Relaxed structures from a DFT study of CH2CHCHCH adsorbed on Si-terminated tetragonal MoSi2(112)

They can include metastable forms and reference structures, such as a clean host or a free molecule. Learned potentials proposed many of the starting structures, and made any amorphous part.

A slab (C4H5Mo24Si60), relaxed in rev-vdW-DF2 with the first 48 atoms held:
93
Lattice="12.8556 0 0 -3.222 9.6417 0 0 0 25" pbc="T T F"
Si 3.178 3.18 6
Si 9.606 3.18 6
Si -0.039 6.394 6
Si 6.389 6.394 6
Si 3.172 9.608 6
Si 9.6 9.608 6
Si 5.609 2.397 6.673
Si 12.036 2.397 6.673
Si 2.392 5.611 6.673
Si 8.82 5.611 6.673
Si -0.825 8.825 6.673
Si 5.603 8.825 6.673
Mo 1.581 1.583 7.321
Mo 8.009 1.583 7.321
Mo 4.793 4.797 7.321
Mo 11.22 4.797 7.321
Mo 1.576 8.011 7.321
Mo 8.004 8.011 7.321
Si 3.982 0.769 7.968
Si 10.41 0.769 7.968
Si 0.765 3.983 7.968
Si 7.193 3.983 7.968
Si 3.977 7.197 7.968
Si 10.404 7.197 7.968
Si 3.196 3.199 8.641
Si 9.624 3.199 8.641
Si -0.02 6.413 8.641
Si 6.407 6.413 8.641
Si 3.191 9.627 8.641
Si 9.619 9.627 8.641
Mo 5.597 2.385 9.289
Mo 12.024 2.385 9.289
Mo 2.38 5.599 9.289
Mo 8.808 5.599 9.289
Mo -0.836 8.813 9.289
Mo 5.591 8.813 9.289
Si 1.57 1.571 9.937
Si 7.997 1.571 9.937
Si 4.781 4.785 9.937
Si 11.209 4.785 9.937
Si 1.564 7.999 9.937
Si 7.992 7.999 9.937
Si 4 0.787 10.609
Si 10.428 0.787 10.609
Si 0.784 4.001 10.609
Si 7.212 4.001 10.609
Si 3.995 7.215 10.609
Si 10.423 7.215 10.609
Mo 3.189 3.195 11.268
Mo 9.621 3.194 11.26
Mo -0.033 6.404 11.262
Mo 6.404 6.414 11.265
Mo 3.196 9.633 11.307
Mo 9.615 9.614 11.257
Si 12.044 2.395 11.845
Si 8.82 5.616 11.843
Si 5.62 2.394 11.867
Si 2.387 5.611 11.851
Si -0.822 8.815 11.852
Si 5.59 8.836 11.874
Si 1.575 1.581 12.73
Si 8.006 1.588 12.73
Si 4.788 4.801 12.724
Si 11.22 4.795 12.71
Si 1.562 8.009 12.736
Si 8.005 8.011 12.718
Mo 10.448 0.795 13.145
Mo 7.217 4.027 13.146
Mo 4.009 7.227 13.143
Mo 4.023 0.797 13.15
Mo 0.807 4.019 13.182
Mo 10.435 7.236 13.18
Si 3.171 3.202 13.853
Si 9.588 3.162 13.851
Si -0.058 6.422 13.861
Si 6.394 6.388 13.86
Si 9.585 9.625 13.852
Si 3.086 9.549 13.992
Si 12.015 2.483 14.312
Si 8.894 5.585 14.306
Si 2.365 5.772 14.325
Si -0.849 8.987 14.333
Si 5.485 2.587 14.434
Si 5.79 8.714 14.428
C 3.609 9.635 15.902
C 5.097 9.261 16.135
H 3.004 8.754 16.209
C 5.813 2.298 16.252
H 8.893 0.502 16.455
C 6.394 1.175 16.709
H 5.208 8.478 16.903
H 5.567 3.095 16.963
H 6.598 1.08 17.788

A slab (C4H5Mo24Si60), relaxed in rev-vdW-DF2 with the first 48 atoms held:
93
Lattice="12.8556 0 0 -3.222 9.6417 0 0 0 25" pbc="T T F"
Si 3.178 3.18 6
Si 9.606 3.18 6
Si -0.039 6.394 6
Si 6.389 6.394 6
Si 3.172 9.608 6
Si 9.6 9.608 6
Si 5.609 2.397 6.673
Si 12.036 2.397 6.673
Si 2.392 5.611 6.673
Si 8.82 5.611 6.673
Si -0.825 8.825 6.673
Si 5.603 8.825 6.673
Mo 1.581 1.583 7.321
Mo 8.009 1.583 7.321
Mo 4.793 4.797 7.321
Mo 11.22 4.797 7.321
Mo 1.576 8.011 7.321
Mo 8.004 8.011 7.321
Si 3.982 0.769 7.968
Si 10.41 0.769 7.968
Si 0.765 3.983 7.968
Si 7.193 3.983 7.968
Si 3.977 7.197 7.968
Si 10.404 7.197 7.968
Si 3.196 3.199 8.641
Si 9.624 3.199 8.641
Si -0.02 6.413 8.641
Si 6.407 6.413 8.641
Si 3.191 9.627 8.641
Si 9.619 9.627 8.641
Mo 5.597 2.385 9.289
Mo 12.024 2.385 9.289
Mo 2.38 5.599 9.289
Mo 8.808 5.599 9.289
Mo -0.836 8.813 9.289
Mo 5.591 8.813 9.289
Si 1.57 1.571 9.937
Si 7.997 1.571 9.937
Si 4.781 4.785 9.937
Si 11.209 4.785 9.937
Si 1.564 7.999 9.937
Si 7.992 7.999 9.937
Si 4 0.787 10.609
Si 10.428 0.787 10.609
Si 0.784 4.001 10.609
Si 7.212 4.001 10.609
Si 3.995 7.215 10.609
Si 10.423 7.215 10.609
Mo 3.196 3.192 11.255
Mo 9.616 3.199 11.275
Mo -0.027 6.41 11.261
Mo 6.393 6.401 11.261
Mo 3.184 9.613 11.258
Mo 9.629 9.636 11.315
Si 5.615 2.391 11.845
Si 2.389 5.618 11.84
Si 12.046 2.38 11.902
Si 8.817 5.612 11.85
Si -0.836 8.834 11.901
Si 5.599 8.818 11.852
Si 1.612 1.615 12.604
Si 8.002 1.571 12.736
Si 4.79 4.783 12.715
Si 11.212 4.81 12.696
Si 1.578 8.007 12.72
Si 7.981 8.004 12.709
Mo 10.441 0.785 13.146
Mo 0.79 4.025 13.148
Mo 4.025 0.788 13.154
Mo 7.23 4.02 13.181
Mo 4.007 7.23 13.179
Mo 10.43 7.236 13.165
Si -0.027 6.349 13.844
Si 3.146 3.115 13.863
Si 9.573 3.193 13.863
Si 6.373 6.421 13.861
Si 3.172 9.615 13.856
Si 9.515 9.525 13.981
Si 5.618 2.452 14.309
Si 2.534 5.522 14.295
Si 8.776 5.784 14.324
Si 5.628 8.927 14.339
Si 11.857 2.651 14.445
Si -0.536 8.615 14.49
H 1.434 1.436 15.244
C 0.584 0.855 15.644
C -0.492 1.841 16.107
C -1.068 8.697 16.285
H 11.496 1.326 16.55
C -2.081 9.526 16.62
H -0.087 2.569 16.829
H -0.633 8.02 17.028
H -2.526 9.504 17.624

A slab (C4H5Mo24Si60), relaxed in rev-vdW-DF2 with the first 48 atoms held:
93
Lattice="12.8556 0 0 -3.222 9.6417 0 0 0 25" pbc="T T F"
Si 3.178 3.18 6
Si 9.606 3.18 6
Si -0.039 6.394 6
Si 6.389 6.394 6
Si 3.172 9.608 6
Si 9.6 9.608 6
Si 5.609 2.397 6.673
Si 12.036 2.397 6.673
Si 2.392 5.611 6.673
Si 8.82 5.611 6.673
Si -0.825 8.825 6.673
Si 5.603 8.825 6.673
Mo 1.581 1.583 7.321
Mo 8.009 1.583 7.321
Mo 4.793 4.797 7.321
Mo 11.22 4.797 7.321
Mo 1.576 8.011 7.321
Mo 8.004 8.011 7.321
Si 3.982 0.769 7.968
Si 10.41 0.769 7.968
Si 0.765 3.983 7.968
Si 7.193 3.983 7.968
Si 3.977 7.197 7.968
Si 10.404 7.197 7.968
Si 3.196 3.199 8.641
Si 9.624 3.199 8.641
Si -0.02 6.413 8.641
Si 6.407 6.413 8.641
Si 3.191 9.627 8.641
Si 9.619 9.627 8.641
Mo 5.597 2.385 9.289
Mo 12.024 2.385 9.289
Mo 2.38 5.599 9.289
Mo 8.808 5.599 9.289
Mo -0.836 8.813 9.289
Mo 5.591 8.813 9.289
Si 1.57 1.571 9.937
Si 7.997 1.571 9.937
Si 4.781 4.785 9.937
Si 11.209 4.785 9.937
Si 1.564 7.999 9.937
Si 7.992 7.999 9.937
Si 4 0.787 10.609
Si 10.428 0.787 10.609
Si 0.784 4.001 10.609
Si 7.212 4.001 10.609
Si 3.995 7.215 10.609
Si 10.423 7.215 10.609
Mo 3.192 3.193 11.261
Mo 9.614 3.192 11.269
Mo -0.027 6.415 11.27
Mo 6.392 6.403 11.258
Mo 3.185 9.613 11.259
Mo 9.626 9.638 11.322
Si 5.62 2.394 11.845
Si 2.392 5.615 11.842
Si 5.606 8.818 11.849
Si 12.035 2.398 11.875
Si 8.817 5.604 11.852
Si -0.831 8.828 11.879
Si 1.592 1.631 12.641
Si 7.998 1.581 12.734
Si 4.78 4.797 12.711
Si 11.208 4.8 12.743
Si 1.581 8.014 12.714
Si 7.973 8.001 12.716
Mo 0.783 4.028 13.143
Mo 10.422 7.217 13.138
Mo 4.025 0.801 13.151
Mo 10.456 0.796 13.168
Mo 7.228 4.019 13.179
Mo 4.01 7.233 13.179
Si 3.111 3.163 13.876
Si 9.574 3.206 13.854
Si -0.059 6.428 13.869
Si 6.353 6.425 13.858
Si 3.144 9.637 13.857
Si 9.511 9.548 13.961
Si 5.516 2.565 14.307
Si 2.391 5.663 14.299
Si 8.727 5.833 14.328
Si 5.548 9.014 14.327
Si -0.774 8.881 14.381
Si 11.879 2.657 14.457
C 1.117 0.014 15.526
H -2.566 8.852 16.134
C 1.487 1.214 16.328
C -0.757 2.377 16.358
H 2.536 1.26 16.645
H 11.508 1.476 16.592
C 0.685 2.229 16.703
H 11.644 3.233 16.881
H 1.142 3.046 17.271

A slab (C4H5Mo24Si60), relaxed in rev-vdW-DF2 with the first 48 atoms held:
93
Lattice="12.8556 0 0 -3.222 9.6417 0 0 0 25" pbc="T T F"
Si 3.178 3.18 6
Si 9.606 3.18 6
Si -0.039 6.394 6
Si 6.389 6.394 6
Si 3.172 9.608 6
Si 9.6 9.608 6
Si 5.609 2.397 6.673
Si 12.036 2.397 6.673
Si 2.392 5.611 6.673
Si 8.82 5.611 6.673
Si -0.825 8.825 6.673
Si 5.603 8.825 6.673
Mo 1.581 1.583 7.321
Mo 8.009 1.583 7.321
Mo 4.793 4.797 7.321
Mo 11.22 4.797 7.321
Mo 1.576 8.011 7.321
Mo 8.004 8.011 7.321
Si 3.982 0.769 7.968
Si 10.41 0.769 7.968
Si 0.765 3.983 7.968
Si 7.193 3.983 7.968
Si 3.977 7.197 7.968
Si 10.404 7.197 7.968
Si 3.196 3.199 8.641
Si 9.624 3.199 8.641
Si -0.02 6.413 8.641
Si 6.407 6.413 8.641
Si 3.191 9.627 8.641
Si 9.619 9.627 8.641
Mo 5.597 2.385 9.289
Mo 12.024 2.385 9.289
Mo 2.38 5.599 9.289
Mo 8.808 5.599 9.289
Mo -0.836 8.813 9.289
Mo 5.591 8.813 9.289
Si 1.57 1.571 9.937
Si 7.997 1.571 9.937
Si 4.781 4.785 9.937
Si 11.209 4.785 9.937
Si 1.564 7.999 9.937
Si 7.992 7.999 9.937
Si 4 0.787 10.609
Si 10.428 0.787 10.609
Si 0.784 4.001 10.609
Si 7.212 4.001 10.609
Si 3.995 7.215 10.609
Si 10.423 7.215 10.609
Mo 3.192 3.191 11.266
Mo 9.612 3.19 11.257
Mo -0.024 6.405 11.262
Mo 6.397 6.406 11.257
Mo 3.178 9.619 11.261
Mo 9.607 9.626 11.256
Si 12.046 2.393 11.844
Si 2.409 5.605 11.848
Si -0.824 8.825 11.847
Si 5.61 8.829 11.848
Si 5.625 2.402 11.873
Si 8.815 5.612 11.877
Si 1.566 1.589 12.732
Si 4.793 4.804 12.727
Si 11.199 4.816 12.723
Si 1.562 8.025 12.717
Si 8.002 8.011 12.747
Si 7.987 1.595 12.756
Mo 4.018 0.798 13.166
Mo 10.449 0.807 13.171
Mo 0.805 4.029 13.173
Mo 7.239 4.031 13.187
Mo 4.02 7.24 13.171
Mo 10.433 7.237 13.157
Si 3.128 3.237 13.85
Si 9.58 3.244 13.831
Si 6.377 0.023 13.852
Si -0.106 6.432 13.866
Si 6.378 6.421 13.861
Si 9.566 9.64 13.859
Si 11.933 2.621 14.312
Si 2.252 5.89 14.312
Si -0.91 9.009 14.308
Si 5.535 9.001 14.325
Si 5.39 2.6 14.386
Si 8.71 5.838 14.483
C 6.518 3.516 15.48
H 7.373 2.963 15.889
C 6.12 4.72 16.215
H 5.049 4.898 16.366
C 8.446 5.629 16.425
H 8.926 4.662 16.652
C 6.992 5.656 16.688
H 8.992 6.425 16.95
H 6.583 6.538 17.188

A slab (C4H5Mo24Si60), relaxed in rev-vdW-DF2 with the first 48 atoms held:
93
Lattice="12.8556 0 0 -3.222 9.6417 0 0 0 25" pbc="T T F"
Si 3.178 3.18 6
Si 9.606 3.18 6
Si -0.039 6.394 6
Si 6.389 6.394 6
Si 3.172 9.608 6
Si 9.6 9.608 6
Si 5.609 2.397 6.673
Si 12.036 2.397 6.673
Si 2.392 5.611 6.673
Si 8.82 5.611 6.673
Si -0.825 8.825 6.673
Si 5.603 8.825 6.673
Mo 1.581 1.583 7.321
Mo 8.009 1.583 7.321
Mo 4.793 4.797 7.321
Mo 11.22 4.797 7.321
Mo 1.576 8.011 7.321
Mo 8.004 8.011 7.321
Si 3.982 0.769 7.968
Si 10.41 0.769 7.968
Si 0.765 3.983 7.968
Si 7.193 3.983 7.968
Si 3.977 7.197 7.968
Si 10.404 7.197 7.968
Si 3.196 3.199 8.641
Si 9.624 3.199 8.641
Si -0.02 6.413 8.641
Si 6.407 6.413 8.641
Si 3.191 9.627 8.641
Si 9.619 9.627 8.641
Mo 5.597 2.385 9.289
Mo 12.024 2.385 9.289
Mo 2.38 5.599 9.289
Mo 8.808 5.599 9.289
Mo -0.836 8.813 9.289
Mo 5.591 8.813 9.289
Si 1.57 1.571 9.937
Si 7.997 1.571 9.937
Si 4.781 4.785 9.937
Si 11.209 4.785 9.937
Si 1.564 7.999 9.937
Si 7.992 7.999 9.937
Si 4 0.787 10.609
Si 10.428 0.787 10.609
Si 0.784 4.001 10.609
Si 7.212 4.001 10.609
Si 3.995 7.215 10.609
Si 10.423 7.215 10.609
Mo 3.193 3.196 11.286
Mo 9.623 3.196 11.276
Mo -0.03 6.395 11.256
Mo 6.397 6.412 11.288
Mo 3.199 9.632 11.277
Mo 9.614 9.611 11.258
Si 2.39 5.61 11.849
Si 8.751 5.652 11.844
Si 5.627 2.381 11.893
Si 12.006 2.394 11.864
Si -0.828 8.819 11.854
Si 5.601 8.828 11.894
Si 8.041 1.599 12.536
Si -1.523 4.79 12.577
Si 1.581 1.557 12.714
Si 4.809 4.799 12.712
Si 1.555 7.98 12.718
Si 7.999 7.992 12.788
Mo 4.016 0.782 13.148
Mo 10.441 0.802 13.158
Mo 0.81 4.014 13.199
Mo 7.197 3.997 13.196
Mo -2.392 7.232 13.157
Mo 3.997 7.223 13.151
Si 3.167 3.175 13.876
Si 6.403 6.348 13.937
Si -0.011 6.385 13.86
Si 3.094 9.508 13.873
Si 9.63 9.547 13.855
Si 9.397 5.159 14.11
Si -0.633 2.259 14.312
Si 2.495 5.652 14.332
Si -0.689 8.801 14.34
Si 5.483 2.54 14.429
Si 9.333 2.767 14.356
Si 5.799 8.702 14.46
C 7.789 2.992 15.356
C 6.942 0.498 15.629
C 6.726 2.005 15.83
H 7.853 3.855 16.032
C 5.046 9.477 16.073
H 6.111 0.003 16.17
H 8.978 0.57 16.48
H 4.858 8.708 16.839
H 6.434 2.224 16.871
